Relaxed crystal structures

K2Zn3Se4 (Ibam), relaxed in HSE06:
{"group": "Ibam", "cell": {"a": 5.978, "b": 11.455, "c": 13.889}, "sites": [["K", "8j", 0.2365, 0.3756, 0], ["Zn", "4a", 0, 0, 0.25], ["Zn", "8g", 0, 0.2735, 0.25], ["Se", "16k", 0.2243, 0.1316, 0.1456]]}

Zn2GeSe4 (I-42m), relaxed in HSE06:
{"group": "I-42m", "cell": {"a": 5.751, "c": 10.567}, "sites": [["Zn", "4d", 0, 0.5, 0.25], ["Ge", "2a", 0, 0, 0], ["Se", "8i", 0.2512, 0.2512, 0.3837]]}

Na2Zn2Se3 (C2/c), relaxed in HSE06:
{"group": "C2/c", "cell": {"a": 15.392, "b": 13.641, "c": 7.081, "beta": 116.87}, "sites": [["Na", "4e", 0, 0.0697, 0.25], ["Na", "4e", 0, 0.7815, 0.25], ["Na", "8f", 0.1067, 0.4158, 0.6471], ["Zn", "8f", 0.1849, 0.233, 0.2626], ["Zn", "8f", 0.2148, 0.0783, 0.7984], ["Se", "8f", 0.1117, 0.3812, 0.0577], ["Se", "8f", 0.1361, 0.2178, 0.5528], ["Se", "8f", 0.152, 0.0737, 0.0703]]}

MgZnSe2 (Pmn21), relaxed in HSE06:
{"group": "Pmn2_1", "cell": {"a": 4.113, "b": 8.258, "c": 5.825}, "sites": [["Mg", "2a", 0, 0.1308, 0], ["Zn", "2a", 0, 0.6199, 0.0041], ["Se", "2a", 0, 0.3823, 0.2629], ["Se", "2a", 0, 0.8689, 0.2394]]}

Zn2SeS (P-4m2), relaxed in HSE06:
{"group": "P-4m2", "cell": {"a": 3.933, "c": 5.562}, "sites": [["Zn", "2g", 0, 0.5, 0.2626], ["Se", "1a", 0, 0, 0], ["S", "1c", 0.5, 0.5, 0.5]]}

Zn5Se4S (R3m), relaxed in HSE06:
{"group": "R3m", "cell": {"a": 3.993, "c": 48.936}, "sites": [["Zn", "3a", 0, 0, 0], ["Zn", "3a", 0, 0, 0.1979], ["Zn", "3a", 0, 0, 0.3957], ["Zn", "3a", 0, 0, 0.5989], ["Zn", "3a", 0, 0, 0.7968], ["Se", "3a", 0, 0, 0.1474], ["Se", "3a", 0, 0, 0.5485], ["Se", "3a", 0, 0, 0.7464], ["Se", "3a", 0, 0, 0.9495], ["S", "3a", 0, 0, 0.3477]]}

CdZn4Se5 (I-4m2), relaxed in HSE06:
{"group": "I-4m2", "cell": {"a": 4.084, "c": 29.102}, "sites": [["Cd", "2a", 0, 0, 0], ["Zn", "4e", 0, 0, 0.2017], ["Zn", "4e", 0, 0, 0.3948], ["Se", "2c", 0, 0.5, 0.25], ["Se", "4f", 0, 0.5, 0.0572], ["Se", "4f", 0, 0.5, 0.6535]]}

CdZn3Se4 (P-43m), relaxed in HSE06:
{"group": "P-43m", "cell": {"a": 5.811}, "sites": [["Cd", "1a", 0, 0, 0], ["Zn", "3c", 0, 0.5, 0.5], ["Se", "4e", 0.2608, 0.2608, 0.2608]]}

CdZnSe2 (P-4m2), relaxed in HSE06:
{"group": "P-4m2", "cell": {"a": 4.17, "c": 5.966}, "sites": [["Cd", "1a", 0, 0, 0], ["Zn", "1c", 0.5, 0.5, 0.5], ["Se", "2g", 0, 0.5, 0.2721]]}
